Relaxed structures: Li2TlPO4

A uniaxial stress strained Li2TlPO4 along [100]. Positive strain is tensile. Indices refer to the conventional cell of the ordered crystal (I-42m). The atoms and the rest of the lattice relaxed, so that the only stress is the imposed one.

Li2TlPO4 (I-42m), relaxed in LDA+SOC (our DFT code):
{"group": "I-42m", "cell": {"a": 5.167, "c": 7.064}, "sites": [["Li", "4d", 0, 0.5, 0.25], ["O", "8i", 0.1698, 0.1698, 0.3687], ["P", "2b", 0, 0, 0.5], ["Tl", "2a", 0, 0, 0]]}

Li2TlPO4 (I-42m), relaxed in LAK (VASP):
{"group": "I-42m", "cell": {"a": 5.285, "c": 7.269}, "sites": [["Li", "4d", 0, 0.5, 0.25], ["O", "8i", 0.1665, 0.1665, 0.3723], ["P", "2b", 0, 0, 0.5], ["Tl", "2a", 0, 0, 0]]}

Li2TlPO4 (I-42m), -0.5% uniaxial strain along [100], relaxed in HSE06 (our DFT code):
{"group": "I222", "cell": {"a": 5.244, "b": 5.292, "c": 7.282}, "sites": [["Li", "4j", 0, 0.5, 0.2486], ["O", "8k", 0.1678, 0.166, 0.3732], ["P", "2c", 0, 0, 0.5], ["Tl", "2a", 0, 0, 0]]}

Li2TlPO4 (I-42m), -0.5% uniaxial strain along [100], relaxed in PBEsol (VASP):
{"group": "I222", "cell": {"a": 5.222, "b": 5.264, "c": 7.182}, "sites": [["Li", "4j", 0, 0.5, 0.2493], ["O", "8k", 0.1696, 0.1682, 0.3703], ["P", "2c", 0, 0, 0.5], ["Tl", "2a", 0, 0, 0]]}

Li2TlPO4 (I-42m), -0.5% uniaxial strain along [100], relaxed in r2SCAN (our DFT code):
{"group": "I222", "cell": {"a": 5.234, "b": 5.278, "c": 7.229}, "sites": [["Li", "4j", 0, 0.5, 0.2491], ["O", "8k", 0.1682, 0.1667, 0.3717], ["P", "2c", 0, 0, 0.5], ["Tl", "2a", 0, 0, 0]]}

Li2TlPO4 (I-42m), -0.5% uniaxial strain along [100], relaxed in LDA+SOC (our DFT code):
{"group": "I222", "cell": {"a": 5.141, "b": 5.183, "c": 7.07}, "sites": [["Li", "4j", 0, 0.5, 0.2495], ["O", "8k", 0.1705, 0.1691, 0.3687], ["P", "2c", 0, 0, 0.5], ["Tl", "2a", 0, 0, 0]]}

Li2TlPO4 (I-42m), -0.5% uniaxial strain along [100], relaxed in LAK (VASP):
{"group": "I222", "cell": {"a": 5.258, "b": 5.308, "c": 7.272}, "sites": [["Li", "4j", 0, 0.5, 0.2495], ["O", "8k", 0.1674, 0.1657, 0.3724], ["P", "2c", 0, 0, 0.5], ["Tl", "2a", 0, 0, 0]]}

Li2TlPO4 (I-42m), -1% uniaxial strain along [100], relaxed in HSE06 (our DFT code):
{"group": "I222", "cell": {"a": 5.218, "b": 5.314, "c": 7.286}, "sites": [["Li", "4j", 0, 0.5, 0.2473], ["O", "8k", 0.1688, 0.1651, 0.3732], ["P", "2c", 0, 0, 0.5], ["Tl", "2a", 0, 0, 0]]}

Li2TlPO4 (I-42m), -1% uniaxial strain along [100], relaxed in r2SCAN (our DFT code):
{"group": "I222", "cell": {"a": 5.207, "b": 5.298, "c": 7.235}, "sites": [["Li", "4j", 0, 0.5, 0.2482], ["O", "8k", 0.1691, 0.166, 0.3718], ["P", "2c", 0, 0, 0.5], ["Tl", "2a", 0, 0, 0]]}

Li2TlPO4 (I-42m), -1.5% uniaxial strain along [100], relaxed in HSE06 (our DFT code):
{"group": "I222", "cell": {"a": 5.192, "b": 5.337, "c": 7.29}, "sites": [["Li", "4j", 0, 0.5, 0.2459], ["O", "8k", 0.1697, 0.1642, 0.3733], ["P", "2c", 0, 0, 0.5], ["Tl", "2a", 0, 0, 0]]}

Li2TlPO4 (I-42m), -1.5% uniaxial strain along [100], relaxed in PBEsol (VASP):
{"group": "I222", "cell": {"a": 5.169, "b": 5.298, "c": 7.198}, "sites": [["Li", "4j", 0, 0.5, 0.2481], ["O", "8k", 0.1712, 0.167, 0.3704], ["P", "2c", 0, 0, 0.5], ["Tl", "2a", 0, 0, 0]]}

Li2TlPO4 (I-42m), -1.5% uniaxial strain along [100], relaxed in r2SCAN (our DFT code):
{"group": "I222", "cell": {"a": 5.181, "b": 5.317, "c": 7.241}, "sites": [["Li", "4j", 0, 0.5, 0.2474], ["O", "8k", 0.17, 0.1653, 0.3719], ["P", "2c", 0, 0, 0.5], ["Tl", "2a", 0, 0, 0]]}

Li2TlPO4 (I-42m), -1.5% uniaxial strain along [100], relaxed in LDA+SOC (our DFT code):
{"group": "I222", "cell": {"a": 5.089, "b": 5.216, "c": 7.084}, "sites": [["Li", "4j", 0, 0.5, 0.2487], ["O", "8k", 0.1721, 0.1679, 0.3688], ["P", "2c", 0, 0, 0.5], ["Tl", "2a", 0, 0, 0]]}

Li2TlPO4 (I-42m), -1.5% uniaxial strain along [100], relaxed in LAK (VASP):
{"group": "I222", "cell": {"a": 5.206, "b": 5.352, "c": 7.3}, "sites": [["Li", "4j", 0, 0.5, 0.2473], ["O", "8k", 0.1693, 0.1639, 0.3727], ["P", "2c", 0, 0, 0.5], ["Tl", "2a", 0, 0, 0]]}

Li2TlPO4 (I-42m), -1.5% uniaxial strain along [100], other dimensions held, relaxed in HSE06 (our DFT code):
{"group": "I222", "cell": {"a": 5.192, "b": 5.271, "c": 7.279}, "sites": [["Li", "4j", 0, 0.5, 0.2481], ["O", "8k", 0.169, 0.1661, 0.3728], ["P", "2c", 0, 0, 0.5], ["Tl", "2a", 0, 0, 0]]}

Li2TlPO4 (I-42m), -1.5% uniaxial strain along [100], other dimensions held, relaxed in PBEsol (VASP):
{"group": "I222", "cell": {"a": 5.169, "b": 5.248, "c": 7.176}, "sites": [["Li", "4j", 0, 0.5, 0.2491], ["O", "8k", 0.1708, 0.1683, 0.3699], ["P", "2c", 0, 0, 0.5], ["Tl", "2a", 0, 0, 0]]}

Li2TlPO4 (I-42m), -1.5% uniaxial strain along [100], other dimensions held, relaxed in r2SCAN (our DFT code):
{"group": "I222", "cell": {"a": 5.181, "b": 5.26, "c": 7.225}, "sites": [["Li", "4j", 0, 0.5, 0.2487], ["O", "8k", 0.1695, 0.1668, 0.3713], ["P", "2c", 0, 0, 0.5], ["Tl", "2a", 0, 0, 0]]}

Li2TlPO4 (I-42m), -1.5% uniaxial strain along [100], other dimensions held, relaxed in LDA+SOC (our DFT code):
{"group": "I222", "cell": {"a": 5.089, "b": 5.167, "c": 7.064}, "sites": [["Li", "4j", 0, 0.5, 0.2494], ["O", "8k", 0.1717, 0.1692, 0.3683], ["P", "2c", 0, 0, 0.5], ["Tl", "2a", 0, 0, 0]]}

Li2TlPO4 (I-42m), -1.5% uniaxial strain along [100], other dimensions held, relaxed in LAK (VASP):
{"group": "I222", "cell": {"a": 5.206, "b": 5.285, "c": 7.27}, "sites": [["Li", "4j", 0, 0.5, 0.2491], ["O", "8k", 0.1687, 0.1659, 0.372], ["P", "2c", 0, 0, 0.5], ["Tl", "2a", 0, 0, 0]]}
